Relaxed surfaces of Na6B2O7 (P21)

Miller indices refer to the conventional cell with roughly a = 5.7 Å, b = 8.2 Å, c = 10.0 Å, beta = 128.5°. A slab's termination, or an adsorbate's site, needn't be the most stable one. Unless it was free, the lattice is the bulk crystal's, which may come from another functional.

A (110) slab (12 B, 36 Na and 42 O atoms), relaxed in r2SCAN with the first 30 atoms held:
90
Lattice="9.7422 0 0 3.6624 9.3808 0 0 0 26.1891" pbc="T T F"
Na 5.026 4.488 11.249
Na 7.325 2.772 11.577
Na 2.292 3.163 11.721
Na 12.041 8.935 11.719
Na 10.191 5.412 11.751
O 4.696 6.741 11.843
O 0.924 0.911 11.873
O 4.753 2.276 11.977
O 9.746 3.133 11.999
Na 3.214 0.495 12.186
O 2.739 5.394 12.271
B 9.719 1.791 12.374
O 10.176 7.881 12.395
B 3.686 6.31 12.704
B 9.035 7.513 13.013
O 8.709 1.334 13.222
B 4.37 2.735 13.181
O 6.452 4.083 13.251
O 8.652 6.263 13.329
O 8.252 8.641 13.428
Na 6.449 0.642 13.528
Na 4.674 8.84 13.694
O 3.228 2.44 13.838
O 5.153 3.722 13.866
Na 8.731 4.054 13.876
Na 6.079 6.221 13.965
O 3.659 6.773 14.018
O 6.952 8.344 14.076
Na 11.112 6.564 14.202
Na 3.293 4.599 14.94
Na 8.471 6.841 7.555
Na 2.681 1.234 7.908
Na 10.805 4.64 7.917
Na 4.173 7.466 7.888
O 8.326 4.515 7.971
O 7.995 8.97 8.128
O 3.443 5.202 8.196
Na 5.743 5.156 8.193
Na 6.846 2.64 8.326
O 4.644 3.113 8.344
O 0.505 0.455 8.365
B 3.511 3.854 8.558
O 6.335 7.289 8.665
B 9.114 0.118 9.024
B 7.176 8.339 9.032
O 2.393 3.253 9.167
O 10.108 6.263 9.244
O 8.259 1.247 9.28
B 8.072 4.826 9.259
O 12.483 8.294 9.539
Na 4.755 1.377 9.827
Na 10.219 2.327 9.811
O 7.023 4.435 10.017
O 8.909 5.759 9.964
Na 9.778 8.332 10.006
Na 2.607 6.172 10.063
O 7.087 1.008 10.165
Na 4.967 8.487 10.429
O 7.235 8.742 10.362
Na 6.994 6.572 11.125
Na 1.339 2.413 15.044
Na 3.711 0.779 15.323
O 10.521 4.732 15.514
Na 8.495 6.843 15.547
Na 8.401 0.988 15.632
Na 6.573 3.28 15.59
O 10.655 8.217 15.732
O 1.177 0.189 15.787
O 6.113 1.081 15.771
Na 3.244 7.818 16.06
B 9.695 9.119 16.164
O 8.839 3.188 16.263
O 6.699 5.795 16.444
B 9.798 4.166 16.534
Na 6.395 8.068 16.901
O 8.61 8.713 16.92
O 2.776 2.059 16.989
B 5.546 5.303 17.008
B 0.839 0.543 17.051
O 4.56 6.317 17.06
O 3.167 5.858 17.16
Na 10.806 6.641 17.416
O 5.4 4.049 17.489
Na 4.929 1.742 17.613
O 9.441 0.249 17.68
O 1.757 1.36 17.823
O 9.979 4.531 17.878
Na 2.599 3.985 18.044
Na 7.71 4.537 17.959
Na 9.521 2.326 18.424

A (102) slab (20 B, 60 Na and 70 O atoms), relaxed in r2SCAN with the first 46 atoms held:
150
Lattice="8.3232 0 0 0 19.1359 0 0 0 25.3854" pbc="T T F"
Na 3.234 18.289 10.734
O 0.347 3.809 10.844
O 1.345 6.007 10.852
Na 4.285 8.468 10.884
O 3.798 12.682 10.927
O 3.761 14.163 10.974
O 5.768 10.296 11.086
O 6.539 1.007 11.367
O 2.377 9.44 11.816
O 1.606 0.151 12.096
O 7.923 15.42 12.208
Na 0.123 1.979 12.298
O 5.506 4.44 12.33
O 4.509 6.638 12.338
O 7.959 16.901 12.255
Na 7.395 11.294 12.449
Na 4.061 10.906 12.464
Na 2.276 7.281 12.619
O 6.772 13.448 12.574
Na 0.873 13.514 12.56
Na 6.024 18.078 12.647
B 2.569 0.88 12.687
B 5.521 5.776 12.732
B 1.36 9.895 12.653
B 6.731 14.791 12.699
Na 1.863 16.728 12.739
O 2.611 2.223 12.812
Na 5.034 2.157 12.825
Na 6.438 8.39 12.766
Na 3.234 4.377 12.937
Na 8.222 4.764 12.922
O 0.347 9.032 13.047
O 1.345 11.231 13.055
Na 4.285 13.691 13.087
O 3.798 17.905 13.13
O 3.761 0.25 13.177
O 5.768 15.519 13.289
O 6.539 6.231 13.569
O 2.377 14.663 14.019
O 1.606 5.374 14.299
O 7.923 1.508 14.411
O 7.959 2.989 14.458
Na 0.123 7.202 14.501
O 5.506 9.663 14.533
O 4.509 11.862 14.541
Na 7.395 16.517 14.652
O 7.672 4.752 7.525
Na 0.592 10.532 7.802
O 6.431 2.831 8.042
O 8.01 6.128 7.96
O 4.66 15.223 8.119
Na 2.705 16.157 8.128
B 6.558 4.182 8.187
Na 6.035 7.15 8.173
O 5.793 13.073 8.241
O 2.463 18.253 8.173
Na 4.08 0.435 8.284
Na 0.659 3.122 8.342
Na 1.878 6.525 8.287
O 1.689 8.767 8.312
B 2.799 9.5 8.346
O 2.883 10.869 8.26
Na 6.399 16.999 8.307
Na 7.255 0.827 8.433
Na 3.502 13.087 8.407
B 5.711 14.431 8.503
B 1.248 18.772 8.489
O 4.081 8.873 8.555
Na 5.204 10.929 8.601
O 0.103 17.966 8.61
Na 8.103 13.407 8.74
O 1.125 0.995 8.816
Na 4.21 3.32 8.752
O 3.958 7.423 8.828
O 5.765 4.922 9.008
O 6.709 15.009 9.309
O 2.338 4.25 9.545
O 7.574 10.171 9.505
O 1.739 14.087 9.615
O 5.499 18.518 9.916
O 8.029 11.518 9.957
Na 0.26 16.013 10.04
O 4.477 1.537 10.241
Na 4.038 5.7 10.281
Na 7.393 6.003 10.252
O 6.702 8.187 10.345
B 1.346 4.696 10.422
Na 0.794 8.322 10.355
B 6.625 9.526 10.381
Na 1.98 11.425 10.425
B 2.617 14.785 10.37
B 5.502 0.647 10.518
Na 2.221 2.118 10.464
Na 6.045 12.797 10.536
Na 6.396 3.225 10.58
O 2.601 16.112 10.613
Na 5.053 16.051 10.577
Na 8.199 18.688 10.789
Na 4.038 16.118 14.596
Na 1.883 2.874 14.849
Na 2.234 12.446 14.805
O 6.763 18.694 14.773
Na 0.892 18.755 14.808
Na 6.383 13.552 14.922
B 1.34 15.024 14.867
B 6.778 0.885 15.016
Na 6.142 4.246 14.961
B 2.463 6.145 15.005
Na 4.956 7.349 15.031
O 2.541 7.483 15.041
B 5.507 10.974 14.963
Na 3.232 9.667 15.134
Na 8.2 9.971 15.105
O 0.316 14.133 15.144
Na 4.421 18.793 15.346
O 3.867 4.152 15.428
O 1.337 16.288 15.469
O 5.901 1.583 15.771
O 6.499 11.42 15.84
O 3.413 5.499 15.88
O 2.548 0.661 16.077
O 1.604 10.748 16.377
Na 3.942 2.263 16.646
O 8.12 8.247 16.557
Na 0.048 12.351 16.633
O 5.286 14.675 16.569
Na 1.043 4.741 16.784
O 8.243 6.797 16.83
O 4.265 16.84 16.776
B 1.549 1.239 16.883
B 5.41 16.034 16.896
Na 7.663 2.584 16.978
B 6.961 6.17 17.039
Na 4.821 12.548 17.044
Na 3.094 14.843 16.953
O 1.632 2.598 17.144
O 7.045 4.802 17.125
O 5.851 6.904 17.073
Na 6.04 9.145 17.099
Na 8.242 15.236 17.101
Na 2.237 17.807 17.078
Na 1.874 8.521 17.212
B 2.396 11.488 17.198
O 6.624 16.553 17.212
O 0.499 0.448 17.266
O 2.27 12.839 17.344
Na 6.867 18.649 17.257
O 3.848 9.542 17.425
Na 4.753 5.138 17.583
O 3.51 10.919 17.86

A (012) slab (16 B, 48 Na and 56 O atoms), relaxed in r2SCAN with the first 49 atoms held:
120
Lattice="5.669 0 0 -0.6249 18.2318 0 0 0 28.3585" pbc="T T F"
Na 5.412 5.287 11.932
O 1.191 7.127 12.06
B 0.952 2.9 12.196
O 4.724 9.363 12.237
O 3.347 15.478 12.238
O -0.19 16.602 12.224
O 5.234 2.974 12.326
O 3.379 6.15 12.337
B 4.092 16.649 12.365
Na 2.09 13.54 12.576
O 3.45 17.858 12.59
B 2.092 6.354 12.691
O 3.341 9.614 12.708
O 3.853 11.972 12.703
B 2.952 10.986 12.857
Na 4.95 13.952 12.949
O 1.697 2.213 13.154
O 1.666 11.114 13.246
Na 3.323 3.953 13.36
Na 4.752 7.54 13.613
Na 1.67 16.214 13.638
Na 0.094 0.665 13.816
O 1.703 5.549 13.813
Na 1.721 8.886 14.2
Na -0.368 10.84 14.159
O 0.32 5.733 14.314
Na 2.954 0.668 14.371
O 0.969 14.172 14.541
Na 0.292 3.491 14.754
Na 2.749 12.294 15.066
Na 4.787 15.919 15.326
O 0.566 17.759 15.455
O 4.724 1.764 15.631
O 3.347 7.878 15.632
O -0.19 9.003 15.618
B 0.327 13.532 15.591
O 4.609 13.606 15.721
O 2.754 16.783 15.731
B 4.092 9.05 15.76
Na 2.09 5.94 15.971
O 3.45 10.259 15.985
O 3.341 2.014 16.103
O 3.853 4.372 16.098
B 1.467 16.986 16.086
B 2.952 3.387 16.252
Na 4.95 6.352 16.344
O 1.072 12.846 16.549
O 1.666 3.515 16.64
Na 2.698 14.585 16.754
Na 1.595 5.141 7.542
O 1.049 2.999 7.626
Na 3.131 15.586 7.709
O 1.558 10.996 7.879
Na 0.532 0.859 8.041
Na 3.387 9.315 8.17
Na -0.066 12.811 8.495
O 3.643 4.923 8.759
O 4.649 17.065 8.766
B 0.926 10.387 8.91
O 1.32 14.822 8.869
B 4.423 6.032 9.003
O 3.485 13.717 9.01
O 3.225 17.331 9.047
Na 2.661 2.89 9.114
O 3.83 7.273 9.122
O 5.223 10.491 9.099
O 0.112 5.889 9.247
B 3.491 0.437 9.407
Na 5.44 3.484 9.448
B 2.193 13.933 9.355
O 4.415 1.411 9.482
O 2.189 0.535 9.746
O 1.699 9.733 9.855
Na 3.344 11.524 9.944
Na 4.93 15.148 10.128
Na 2.139 5.604 10.291
Na 0.055 8.13 10.281
O 1.745 13.037 10.413
Na 1.757 16.476 10.672
Na 0.236 0.235 10.779
Na 2.946 8.263 10.997
O 0.402 13.307 10.952
O 1.593 3.537 11.159
Na 0.294 11.066 11.387
Na 3.37 1.697 11.624
Na 4.065 18.202 16.957
Na 1.683 8.754 17.057
Na 5.16 11.277 17.115
O 1.096 16.227 17.241
Na 1.588 1.117 17.349
Na 5.292 3.326 17.594
O -0.296 16.402 17.706
O 0.99 6.526 17.994
Na 2.336 11.445 18.047
Na -0.211 14.144 18.197
Na 2.721 4.784 18.375
O 0.585 10.137 18.636
Na 4.772 8.235 18.715
O 5.471 1.283 18.909
B 0.249 5.795 18.909
O 4.54 5.966 18.989
O 3.211 0.48 19.054
B 4.112 1.534 19.151
O 4.085 12.535 19.289
O 3.688 2.821 19.414
O 2.709 9.268 19.35
Na 1.612 16.719 19.358
Na 4.362 17.254 19.541
B 1.334 9.423 19.569
O 0.907 4.878 19.746
Na 1.51 2.52 19.816
O 2.72 12.931 19.785
O 3.443 15.251 19.799
B 2.444 14.343 19.907
Na 2.178 7.122 20.053
O 1.139 14.615 20.108
Na 4.531 10.416 20.215
Na 4.593 4.42 20.605
O 0.655 8.768 20.557
Na 4.93 13.897 20.865
